Relaxed structures from a DFT study of a vacancy of Si in HfSiO4 (I41/amd)

They can include metastable forms, forms that only their symmetry keeps from distorting, and reference structures, such as a clean host or a free molecule. Many lattices were held, and may come from another functional. Learned potentials proposed many of the starting structures, and made any amorphous part.

A supercell with the defect (30 Hf, 120 O and 29 Si atoms), relaxed in HSE06:
179
Lattice="9.8718 3.2906 8.9562 3.2906 -9.8718 -8.9562 -3.2906 9.8718 -8.9562" pbc="T T T"
O -0.01 0.436 -16.769
Si 0 1.641 -15.679
O 1.195 -1.642 -15.275
O 1.212 1.653 -14.598
Hf 3.277 1.627 -14.189
O 3.293 -0.413 -13.749
O -0.002 3.716 -13.105
Si 3.332 -1.644 -12.698
Hf -0.001 1.64 -12.688
O 2.066 -4.929 -12.263
O 2.083 1.653 -12.284
O 4.521 1.661 -12.273
O 2.117 -1.654 -11.598
O 4.568 -1.629 -11.628
Si 3.288 -4.928 -11.196
Si 3.294 1.651 -11.201
Hf -0.007 4.931 -11.205
O 6.589 0.419 -10.944
O 0.016 0.43 -10.783
O -0.008 2.853 -10.786
O 6.586 2.868 -10.792
O 3.29 -6.143 -10.116
O 3.304 -3.714 -10.115
O 3.292 0.427 -10.131
O 3.292 2.857 -10.114
Si 6.587 1.597 -9.762
Hf 3.294 -8.224 -9.705
Hf 3.282 -1.641 -9.705
Si 0 1.643 -9.701
Hf 3.283 4.955 -9.698
O 5.377 -1.654 -9.276
O 1.219 -1.642 -9.281
O -1.213 4.925 -9.288
O 1.207 4.935 -9.302
O 5.37 4.932 -9.285
O 5.373 1.583 -8.681
O 7.792 1.586 -8.671
O -1.249 8.224 -8.66
O 5.369 -4.943 -8.631
O 1.215 1.639 -8.622
Hf 3.289 -4.935 -8.218
Si 6.58 -1.655 -8.175
Hf 3.294 1.645 -8.229
Si 0.003 4.929 -8.211
Si 6.581 4.932 -8.201
O 3.287 -7.012 -7.799
O 3.302 -2.857 -7.804
O 3.294 -0.433 -7.806
O 3.28 3.702 -7.792
O 3.3 6.114 -7.792
O 6.579 -2.87 -7.111
O 6.578 -0.438 -7.112
O 0.01 3.715 -7.131
O 6.588 3.701 -7.146
O -0.008 6.133 -7.13
O 6.582 6.133 -7.107
Hf 6.583 -4.941 -6.709
Si 3.297 -1.645 -6.722
Hf 6.586 1.635 -6.731
Hf 0.008 1.651 -6.712
Si 3.291 4.915 -6.709
Hf 0.088 8.228 -6.743
O 1.989 8.275 -6.445
O 2.11 -4.917 -6.334
O 4.521 -4.949 -6.308
O 2.079 1.64 -6.308
O 4.51 1.648 -6.327
O 8.642 1.647 -6.306
O 4.532 8.13 -6.152
O 2.08 -1.644 -5.643
O 4.507 -1.646 -5.637
O 8.652 -1.635 -5.624
O 2.086 4.94 -5.614
O 4.501 4.874 -5.622
O 8.665 4.908 -5.635
Si 3.304 -4.944 -5.232
Hf 6.579 -1.646 -5.19
Si 3.3 1.644 -5.239
Si 9.873 1.652 -5.234
Hf 6.599 4.935 -5.219
Hf -0.011 4.959 -5.231
O 4.502 7.437 -4.89
O 6.602 -6.156 -4.814
O 6.583 -3.728 -4.802
O -0.018 0.437 -4.807
O 6.579 0.436 -4.811
O 0.004 2.87 -4.81
O 6.579 2.861 -4.816
O 0.003 7.005 -4.802
O 6.812 6.998 -4.801
O 3.293 -3.729 -4.158
O 3.301 0.435 -4.157
O 3.275 7.302 -4.181
O 9.868 -3.674 -4.12
O 9.869 0.445 -4.134
O 3.29 2.858 -4.149
O 9.88 2.86 -4.14
Hf 3.285 4.906 -3.759
Si 6.585 -4.945 -3.726
Hf 3.288 -1.651 -3.745
Hf 9.853 -1.609 -3.705
Si -0.007 1.656 -3.73
Si 6.586 1.65 -3.731
Si 6.576 8.207 -3.733
O 5.357 -1.65 -3.309
O 1.193 -1.644 -3.339
O 7.777 -1.637 -3.305
O 7.796 4.897 -3.307
O 1.22 4.954 -3.318
O 5.364 4.985 -3.323
O 5.365 -4.953 -2.656
O 1.21 1.652 -2.654
O 5.366 1.655 -2.657
O 7.803 -4.945 -2.648
O 7.8 1.657 -2.649
O 5.359 8.233 -2.631
O 7.779 8.24 -2.627
Hf 9.864 -4.873 -2.198
Si 6.564 -1.646 -2.202
Hf 3.295 1.629 -2.247
Hf 9.881 1.654 -2.24
Si 6.578 4.932 -2.232
Hf 3.309 8.158 -2.14
O 3.238 -2.869 -1.87
O 3.242 -0.435 -1.865
O 9.817 -2.829 -1.783
O 9.833 -0.415 -1.794
O 3.297 3.717 -1.85
O 3.282 6.125 -1.849
O 6.574 -2.884 -1.162
O 6.566 -0.411 -1.162
O 6.585 6.15 -1.153
O 6.573 10.302 -1.167
O 6.562 3.72 -1.147
Si 3.238 -1.656 -0.79
Si 3.291 4.91 -0.75
Si 9.806 -1.616 -0.689
Hf 6.59 1.617 -0.741
Hf 6.601 8.233 -0.739
O 11.081 -4.914 -0.334
O 4.505 1.636 -0.341
O 2.079 1.661 -0.343
O 8.666 1.668 -0.332
O 4.497 8.212 -0.314
O 4.477 -1.666 0.226
O 11.073 -1.633 0.338
O 4.505 4.939 0.327
O 8.659 4.928 0.338
O 8.634 -1.618 0.445
Si 3.292 1.65 0.741
Hf 6.584 4.932 0.745
Si 9.872 1.651 0.754
Hf 6.593 11.515 0.752
Hf 6.443 -1.666 0.934
O 6.626 0.438 1.166
O 6.576 2.863 1.203
O 6.579 7.011 1.167
O 6.571 9.434 1.155
O 3.273 0.449 1.825
O 9.873 0.444 1.846
O 3.314 2.865 1.823
O 9.861 2.861 1.841
Si 6.576 8.23 2.247
Hf 9.912 -1.647 2.253
Si 6.585 1.623 2.255
O 5.369 4.968 2.658
O 7.8 4.97 2.661
O 7.788 8.233 3.329
O 5.391 1.611 3.371
O 7.773 1.616 3.378
Hf 9.883 1.64 3.737
Si 6.584 5.018 3.726
O 9.865 -0.439 4.152
O 6.583 3.8 4.819
Hf 6.577 1.85 5.208
O 8.638 1.651 5.636
O 8.647 4.955 6.307
Si 9.861 1.647 6.714
O 9.858 2.868 7.784
